Relaxed structures from a DFT study of antisite disorder in Os2Al3 (I4/mmm); long-range order parameter 0.75, where 1 is ordered and 0 random, begun with parallel moments

They can include metastable forms, forms that only their symmetry keeps from distorting, and reference structures, such as a clean host or a free molecule. Many lattices were held, and may come from another functional. Learned potentials proposed many of the starting structures, and made any amorphous part.

A periodic cell (120 Al and 80 Os atoms), relaxed in PBEsol with the lattice free:
200
Lattice="6.2615 12.4491 0.0068 -12.4327 6.1795 0.0253 -0.02 0.0179 14.4224" pbc="T T T"
Os -9.051 9.329 0.031
Al -9.184 12.267 0.043
Os -6.359 9.201 0.072
Al -6.194 12.558 0.095
Al -6.185 15.582 0.092
Al -3.096 15.683 0.109
Os 0.006 9.226 0.166
Os -3.357 12.029 0.435
Os -4.685 4.44 1.099
Al 1.405 4.519 1.199
Al 1.463 14.137 1.206
Os -1.324 4.676 1.254
Al -4.575 7.835 1.372
Al 1.829 7.886 1.372
Os -1.497 1.512 1.489
Os -7.74 4.671 1.548
Os -1.876 7.802 1.463
Os 1.645 10.791 1.503
Os -10.813 7.82 1.583
Al -5.002 10.728 1.556
Os -1.425 10.874 1.574
Os 4.69 10.998 1.571
Os -1.41 13.936 1.58
Os -7.853 13.992 1.619
Os -4.579 14.061 1.649
Os -4.63 17.096 1.619
Os -7.842 7.669 1.652
Os -7.583 10.917 1.706
Al -3.135 5.873 2.521
Al -3.119 3.093 2.678
Os 2.618 5.99 2.756
Al -6.037 6.082 2.797
Al 0.02 6.318 2.778
Al 0.188 12.474 2.848
Al -0.102 3.056 2.878
Al -6.178 3.268 2.899
Al -12.369 6.191 2.869
Al -9.379 6.158 2.902
Os 0.159 9.087 2.852
Al -9.378 9.422 2.873
Al 3.24 9.455 2.898
Al -6.189 12.631 2.917
Os 2.852 12.828 2.857
Al -6.278 15.568 2.856
Al -2.958 15.579 2.893
Al -6.24 9.049 3.016
Al -3.034 9.431 2.967
Al -3.08 12.403 2.954
Os -4.352 7.487 4.027
Os 1.55 10.818 4.186
Os -4.284 4.654 4.324
Al 4.43 11.217 4.271
Al -8.097 13.759 4.261
Al -7.708 4.748 4.443
Al -7.818 7.667 4.418
Al -4.645 10.774 4.449
Al -1.354 10.778 4.379
Al -7.827 10.877 4.356
Al -1.402 13.958 4.397
Al -4.561 14.129 4.382
Al -4.592 17.042 4.429
Al -1.601 1.472 4.455
Al -1.616 4.763 4.482
Al 1.541 7.724 4.498
Al -10.895 7.776 4.457
Al -1.535 7.764 4.45
Al 1.61 14.122 4.527
Al 1.47 4.721 4.558
Os -6.174 9.221 5.608
Os 3.149 9.395 5.646
Os -3.068 12.417 5.614
Os -0.128 3.111 5.676
Os -6.178 3.183 5.728
Os -9.343 6.194 5.706
Os -6.052 6.233 5.687
Os -9.324 9.311 5.704
Os -3.079 9.276 5.723
Os 0.084 12.364 5.74
Os -2.907 15.535 5.656
Os 3.073 6.181 5.807
Al -6.185 12.401 5.8
Os 3.046 12.551 5.836
Al -6.499 15.702 5.75
Os -6.201 18.544 5.782
Os -0.081 6.242 5.87
Os 0.049 9.297 5.851
Al -3.075 3.153 6.022
Os -3.113 6.283 5.99
Al -4.446 14.055 7.15
Al -7.755 4.72 7.247
Al -7.784 7.747 7.23
Al -10.78 7.865 7.218
Al -7.826 10.754 7.229
Al -4.564 10.757 7.207
Os -1.413 13.912 7.153
Al -4.409 17.014 7.156
Al -1.539 1.487 7.315
Al -4.758 4.738 7.323
Al 1.528 4.652 7.291
Al -4.68 7.835 7.287
Al 1.557 7.81 7.311
Al -1.527 10.835 7.251
Al 1.565 10.861 7.311
Al 4.443 11.015 7.286
Al -7.984 13.991 7.276
Al -1.446 4.744 7.378
Al -1.532 7.856 7.369
Al 1.511 13.96 7.355
Os -6.204 12.468 8.348
Os -6.193 15.648 8.49
Os -3.102 3.128 8.708
Al -12.24 6.127 8.655
Os -6.257 9.338 8.73
Os -3.085 12.415 8.654
Os -3.051 15.53 8.702
Os -0.009 15.545 8.747
Os 0.007 3.063 8.791
Os -9.407 6.186 8.787
Os -6.248 6.23 8.789
Os 3.115 6.235 8.773
Os -3.116 6.251 8.837
Os -9.305 9.36 8.812
Os -3.116 9.385 8.847
Os 3.17 9.371 8.81
Os 0.023 12.431 8.807
Os 0.035 6.268 8.867
Os 0.024 9.352 8.866
Os 3.103 12.474 8.863
Al -4.724 13.991 9.796
Al -4.818 10.98 9.922
Al -7.633 13.937 9.928
Al -1.603 13.929 9.926
Al -1.545 1.499 10.048
Al -4.693 4.621 10
Al -1.539 4.69 10.015
Al -7.818 7.767 10.039
Al -4.688 7.817 10.032
Al -7.628 11.044 10.033
Al -7.786 4.645 10.061
Al 1.56 4.691 10.065
Al -10.765 7.813 10.09
Al -1.583 7.809 10.118
Al 1.642 7.839 10.058
Al -1.537 10.931 10.107
Al 1.58 10.885 10.131
Al 4.753 10.902 10.074
Al 1.57 14.06 10.087
Al -4.589 16.933 10.098
Os -6.033 12.695 11.429
Al 0.061 3.014 11.527
Al -3.195 6.224 11.53
Al -6.235 6.269 11.519
Al 0.113 6.368 11.54
Al -6.257 9.336 11.547
Al -3.312 12.408 11.514
Al -3.024 3.101 11.554
Al -9.373 6.148 11.552
Al 0.005 9.341 11.622
Al 3.209 9.328 11.601
Al -9.256 9.443 11.628
Al -3.19 9.419 11.562
Al -9.276 12.45 11.625
Al 3.132 12.449 11.585
Al 0.045 12.506 11.64
Al -0.23 15.308 11.618
Al -12.35 6.168 11.659
Al -6.151 15.39 11.732
Al -3.027 15.44 11.691
Os -1.514 1.521 12.838
Os -7.746 4.702 12.81
Os -7.813 7.763 12.82
Os -1.632 7.792 12.833
Os 4.756 10.902 12.844
Al -4.891 4.464 12.942
Al -1.306 4.719 12.948
Os 1.492 4.67 12.913
Os -10.769 7.776 12.895
Os -4.726 7.826 12.88
Os 1.587 10.856 12.895
Os -7.627 10.957 12.903
Os -1.527 10.957 12.875
Os 1.637 14.108 12.933
Os -4.606 17.032 12.903
Os 1.606 7.829 12.967
Os -4.78 10.903 13.018
Os -7.763 13.942 13.049
Os -4.508 13.98 13.159
Al -1.977 13.519 13.409
Al 0.027 2.828 14.337
Al -3.146 6.221 14.275
Al -3.023 9.442 14.293
Al -0.345 15.495 14.335
Al -2.874 3.029 14.352
Al -9.376 6.166 14.436
Al -6.377 6.282 14.391
Al -0.076 6.534 14.363
Al 3.297 9.511 14.355
Al 0.106 12.275 14.395
Al 3.182 12.393 14.383
Al -6.118 18.605 14.449

A periodic cell (120 Al and 80 Os atoms), relaxed in PBEsol with the lattice free:
200
Lattice="-12.3991 0.0195 -0.0126 0.0146 -0.0049 14.5592 -0.0244 15.4459 -0.0052" pbc="T T T"
Al -6.077 0.127 -0.001
Al -6.385 6.146 0.005
Al -2.972 6.253 0.042
Al -12.388 9.312 -0.003
Al -6.394 9.448 0.007
Al -3.179 12.27 0.01
Os -9.343 9.289 0.06
Al -2.996 9.347 0.076
Al -6.108 12.294 0.107
Os -10.858 4.505 1.324
Os -7.735 13.95 1.28
Al -1.693 14.088 1.272
Os -1.448 1.406 1.411
Os -10.895 1.593 1.392
Os -7.756 1.593 1.353
Os -7.815 4.559 1.411
Os -1.588 4.641 1.423
Al -4.869 7.922 1.445
Os -10.796 13.86 1.378
Os -4.68 1.693 1.471
Os -10.814 7.733 1.462
Al -4.357 4.301 1.636
Os -7.728 7.699 1.631
Os -1.381 7.667 1.565
Os -7.787 10.848 1.576
Os -1.468 10.807 1.572
Os -10.849 10.868 1.604
Os -4.545 13.961 1.565
Os -4.642 10.78 1.673
Al -9.294 0.107 2.656
Al -9.395 6.031 2.73
Al -3.079 6.304 2.772
Al -2.978 9.215 2.835
Al -9.235 12.487 2.79
Os -0.256 12.763 2.815
Al -12.354 15.407 2.803
Al -6.262 15.451 2.775
Al -3.139 0.199 2.859
Al -6.342 3.115 2.939
Al -0.083 3.158 2.903
Al -6.288 5.95 2.869
Al -12.343 9.269 2.876
Al -9.346 9.277 2.891
Al -3.027 12.405 2.871
Al -6.278 12.526 2.881
Os -9.326 3.033 3.036
Os -12.137 5.928 2.962
Al -6.327 9.385 2.974
Os -2.825 2.84 3.113
Os -4.456 4.702 4.173
Os -7.982 14.162 4.249
Os -1.702 4.837 4.278
Al -1.3 7.492 4.332
Al -4.656 10.891 4.35
Al -7.817 7.639 4.399
Al -4.751 7.671 4.402
Al -7.833 10.918 4.427
Al -10.9 10.959 4.358
Al -1.429 10.964 4.364
Al -4.611 13.961 4.406
Al -7.852 1.491 4.511
Al -10.826 1.624 4.548
Al -4.636 1.627 4.494
Al -7.94 4.588 4.545
Al -10.841 7.609 4.467
Al -10.828 13.913 4.453
Al -1.469 1.486 4.621
Al -10.758 4.571 4.571
Al -1.526 13.967 4.577
Os -6.231 9.312 5.604
Os -6.216 3.127 5.707
Os -6.242 6.123 5.71
Al -2.92 9.244 5.73
Os -9.361 9.27 5.669
Os -0.063 9.255 5.687
Os -6.246 12.439 5.697
Os -3.113 12.361 5.714
Os -6.165 0.017 5.794
Al -3.202 6.124 5.835
Os -12.385 12.396 5.819
Os -9.291 12.428 5.793
Os -12.3 0.024 5.852
Os -3.091 0.009 5.906
Os -3.073 3.124 5.854
Os -0.019 3.124 5.907
Os -12.288 6.111 5.899
Os -9.329 0.014 5.993
Os -9.301 3.049 5.99
Os -9.279 6.193 5.987
Al -4.649 10.813 7.109
Al -1.55 4.658 7.223
Al -10.894 7.824 7.24
Al -4.857 7.796 7.206
Al -7.681 7.872 7.159
Al -7.877 10.734 7.17
Al -10.779 10.87 7.22
Al -1.569 10.979 7.232
Al -4.727 13.827 7.194
Os -7.718 1.545 7.308
Al -1.494 1.493 7.325
Al -4.723 1.664 7.266
Al -4.758 4.533 7.266
Al -7.691 4.562 7.306
Al -1.377 7.644 7.275
Al -1.486 13.85 7.3
Al -7.748 13.955 7.291
Al -10.89 1.57 7.415
Al -10.817 4.612 7.367
Al -10.87 13.841 7.369
Os -3.155 6.209 8.438
Os -3.046 9.26 8.459
Os -6.31 6.242 8.731
Al -9.194 6.329 8.69
Os -6.232 9.399 8.729
Al -6.241 12.156 8.653
Al -3.241 15.364 8.667
Os -6.085 0.05 8.85
Os -2.983 3.082 8.838
Os -9.342 9.202 8.832
Al -0.08 9.394 8.765
Os -9.226 12.316 8.844
Os -3.168 12.381 8.788
Os -9.271 3.106 8.921
Os -6.195 3.126 8.889
Al -0.156 3.227 8.91
Os -0.054 6.133 8.904
Os -0.035 12.184 8.904
Os -12.413 15.392 8.88
Os -9.322 15.426 8.874
Al -4.611 7.756 9.861
Al -4.584 4.762 9.966
Al -7.752 1.496 10.122
Al -4.577 1.626 10.142
Al -1.758 7.664 10.093
Al -4.511 10.685 10.071
Al -10.865 13.813 10.139
Al -4.75 13.799 10.135
Al -1.592 13.83 10.114
Al -7.678 13.897 10.061
Al -1.572 1.399 10.161
Al -10.875 1.565 10.171
Al -10.775 4.737 10.185
Al -7.719 4.718 10.18
Al -1.817 4.898 10.213
Al -10.919 7.728 10.16
Al -7.648 7.826 10.172
Al -7.794 10.728 10.209
Al -1.796 10.744 10.223
Al -10.787 10.812 10.187
Al -6.093 0.057 11.642
Al -9.278 3.123 11.624
Al -6.247 3.075 11.582
Al -2.964 3.072 11.592
Os -3.451 6.312 11.623
Os -3.294 9.035 11.572
Al -9.328 15.415 11.626
Al -0.051 3.157 11.701
Al -0.056 6.18 11.705
Al -6.07 6.282 11.711
Al -9.32 9.212 11.744
Al -0.078 12.275 11.702
Al -9.26 12.371 11.669
Al -0.016 15.351 11.653
Al -9.281 6.226 11.783
Al -0.089 9.23 11.779
Al -6.044 9.257 11.771
Al -6.142 12.279 11.769
Al -3.155 12.368 11.789
Al -3.141 15.374 11.771
Os -7.742 1.508 12.922
Os -1.515 1.498 12.926
Os -10.839 1.555 12.888
Os -4.627 1.711 12.927
Os -7.635 4.656 12.921
Os -10.851 4.645 12.956
Os -1.644 4.681 12.993
Os -10.87 7.738 13.025
Os -7.698 7.761 13.018
Os -10.837 10.789 12.976
Os -7.765 10.827 12.955
Os -1.613 10.762 13.043
Os -10.825 13.876 12.953
Al -4.557 4.581 13.091
Os -1.636 7.71 13.081
Os -4.626 10.792 13.122
Os -4.731 13.923 13.065
Os -1.565 13.866 13.12
Al -7.654 13.918 13.155
Os -4.659 7.785 13.497
Al -12.274 0.044 14.382
Os -9.309 0.013 14.446
Al -9.288 3.06 14.399
Al -0.014 3.058 14.443
Al -3.214 0.144 14.459
Al -2.872 2.918 14.505
Al -6.292 3.04 14.491
Al -12.369 6.169 14.5
Al -9.282 6.182 14.504
Al -9.331 12.232 14.528
Al -12.361 12.287 14.497

A periodic cell (120 Al and 80 Os atoms), relaxed in PBEsol with the lattice free:
200
Lattice="6.195 12.4104 -0.0119 -12.393 6.2067 0.0242 -0.0283 3.1029 14.5187" pbc="T T T"
Al -0.009 3.117 0.009
Al 3.029 6.11 -0.005
Al -9.197 9.27 0.029
Al -6.198 9.307 0.045
Al -6.096 15.661 0.013
Al -6.127 12.225 0.076
Os -4.728 4.671 1.26
Os -7.673 4.7 1.442
Os 1.577 7.71 1.431
Os -10.822 7.813 1.431
Os 1.612 10.88 1.369
Al 4.61 11.041 1.448
Al -4.447 13.958 1.4
Os 1.445 13.966 1.391
Os -1.55 1.558 1.546
Os -1.665 4.635 1.471
Os 1.599 4.588 1.459
Os -7.692 7.689 1.541
Os -4.68 7.729 1.48
Os -1.555 7.656 1.465
Os -1.534 10.798 1.523
Al -7.837 13.827 1.521
Os -1.593 14.022 1.537
Os -4.577 10.87 1.607
Os -4.66 17.094 1.589
Os -7.748 10.926 1.685
Al -3.286 3.113 2.679
Al 0.031 6.071 2.738
Al 0.049 9.271 2.689
Al -0.009 12.393 2.716
Al -3.227 6.155 2.779
Al -3.079 9.18 2.786
Al -6.157 9.273 2.844
Al 2.967 12.533 2.838
Al -2.997 15.678 2.823
Al -9.313 6.314 2.914
Al -9.244 9.184 2.864
Al 2.853 9.284 2.949
Al -2.99 12.393 2.872
Al -6.147 15.498 2.895
Al -6.068 18.757 2.901
Os 0.017 3.183 2.995
Os -6.105 6.026 2.99
Al -9.468 12.389 2.978
Al -6.083 12.354 2.956
Os 0.137 15.724 2.985
Al -1.577 10.786 4.292
Al 4.655 14.035 4.343
Al -1.502 14.188 4.308
Al -1.702 4.555 4.365
Al -1.487 7.617 4.352
Al -7.586 7.679 4.437
Os 1.143 7.77 4.356
Al -7.718 10.808 4.377
Al -4.538 10.793 4.416
Al 4.574 10.852 4.381
Al -7.762 13.989 4.423
Al 1.392 13.994 4.365
Al -4.613 17.073 4.389
Al 1.652 4.543 4.452
Al -4.683 7.688 4.461
Os -11.006 7.995 4.477
Al 1.454 10.972 4.486
Al -4.554 13.981 4.519
Al -1.425 17.05 4.549
Al -4.7 4.637 4.607
Os 2.986 9.27 5.629
Os -6.174 12.436 5.647
Os 3.113 12.53 5.648
Os -6.191 15.511 5.631
Os -9.282 6.239 5.736
Os -3.073 6.163 5.731
Os -6.112 9.315 5.729
Os -9.252 12.376 5.666
Os -2.889 12.432 5.693
Os -6.194 18.559 5.677
Os 0.025 5.913 5.823
Os -2.924 9.265 5.777
Al -0.252 12.561 5.835
Os -3.089 15.542 5.755
Os -6.182 6.17 5.908
Os -9.145 9.232 5.852
Al -0.041 9.234 5.896
Os 0.086 15.41 5.946
Al -3.249 2.966 6.041
Al -0.024 3.281 5.969
Os 1.261 11.01 7.044
Os -10.968 7.729 7.105
Al -4.671 10.922 7.115
Al 4.564 10.89 7.132
Al -7.807 14.06 7.129
Al -4.705 7.638 7.241
Al 1.645 7.613 7.246
Al -7.719 10.79 7.198
Al -4.585 17.115 7.196
Al -1.564 7.575 7.297
Al -7.609 7.706 7.304
Al -1.492 10.798 7.31
Os -4.72 13.826 7.346
Al 4.642 13.85 7.323
Al -4.745 4.709 7.439
Al -1.652 4.757 7.424
Al -10.667 11.004 7.366
Al 1.436 13.806 7.442
Al -1.622 14.226 7.363
Al -1.567 17.09 7.351
Os 3.037 9.408 8.538
Os -6.196 15.629 8.474
Os -6.253 18.562 8.649
Os 0.037 6.221 8.737
Al -9.479 9.082 8.658
Al -3.279 9.227 8.695
Os 3.087 12.347 8.729
Al -6.351 12.422 8.708
Al -3.01 12.509 8.743
Os 0.066 3.092 8.814
Os -6.003 9.334 8.78
Os 0.057 9.275 8.77
Os -9.083 12.455 8.829
Os 3.126 15.518 8.796
Os -3.19 18.682 8.822
Os -6.246 6.2 8.911
Os -3.14 6.261 8.857
Os -0.18 12.374 8.931
Os -3.203 15.537 8.874
Os -0.017 15.507 8.926
Al -7.719 14.352 10.024
Al -1.482 4.707 10.108
Al 1.638 7.746 10.074
Al -1.524 7.765 10.061
Al -7.762 10.674 10.066
Al 1.615 10.832 10.093
Al 1.585 13.919 10.09
Al 4.647 13.874 10.074
Al -4.843 14.052 10.054
Al -4.823 17.074 10.086
Al -1.633 17.076 10.149
Al -4.65 4.645 10.177
Al -4.737 7.672 10.231
Al -7.745 7.772 10.159
Al -1.569 10.686 10.184
Al -10.878 10.999 10.193
Al -4.761 10.965 10.237
Al -1.55 14.078 10.242
Al -4.827 20.026 10.196
Os -7.618 16.955 10.331
Os -6.438 12.573 11.298
Os -0.127 6.396 11.614
Al -0.061 12.349 11.602
Al -9.102 12.451 11.627
Al -0.02 3.12 11.681
Al -6.27 6.173 11.685
Al -3.085 6.199 11.654
Al 0.043 9.199 11.705
Al -6.207 9.325 11.695
Al 3.238 12.279 11.714
Al -3.16 12.45 11.724
Al -3.236 15.529 11.718
Al 3.15 15.527 11.652
Al -0.04 15.578 11.652
Al -3.172 18.599 11.693
Al -9.335 9.34 11.76
Al -3.186 9.329 11.751
Al 3.21 9.417 11.828
Al -6.286 15.583 11.927
Al -6.326 18.504 11.887
Os -4.668 7.74 12.908
Os 1.666 7.692 12.944
Os -7.789 7.782 12.933
Os -1.555 10.819 12.926
Os -10.84 10.962 12.918
Os -4.739 10.952 12.939
Os -1.534 13.941 12.924
Os 1.523 17.031 12.915
Os -1.544 4.671 13.004
Os -7.725 10.888 13.017
Os 1.504 10.87 12.963
Os -4.739 13.939 13.017
Al 1.502 13.954 13.02
Os -1.628 17.052 12.959
Os -4.701 20.172 12.962
Os -1.642 7.795 13.101
Os 4.57 13.995 13.124
Os -7.743 13.968 13.186
Os -4.656 17.065 13.25
Os -7.742 17.082 13.438
Al -3.17 6.167 14.449
Al -6.239 9.342 14.42
Al -0.091 18.608 14.409
Al -3.034 18.746 14.445
Os -0.002 9.171 14.454
Al -9.315 9.332 14.506
Al -12.297 9.416 14.472
Al -3.204 9.408 14.462
Al -0.116 12.316 14.487
Al -3.128 12.395 14.499
Al 2.95 12.368 14.479
Al -3.022 15.367 14.471
Al -0.141 15.568 14.49
Al 3.038 15.69 14.468
